Relaxed crystal structures

ZnGaAlS4 (I-4), relaxed in r2SCAN:
{"group": "I-4", "cell": {"a": 5.311, "c": 10.383}, "sites": [["Zn", "2a", 0, 0, 0], ["Ga", "2c", 0, 0.5, 0.25], ["Al", "2b", 0, 0, 0.5], ["S", "8g", 0.2406, 0.2466, 0.6284]]}
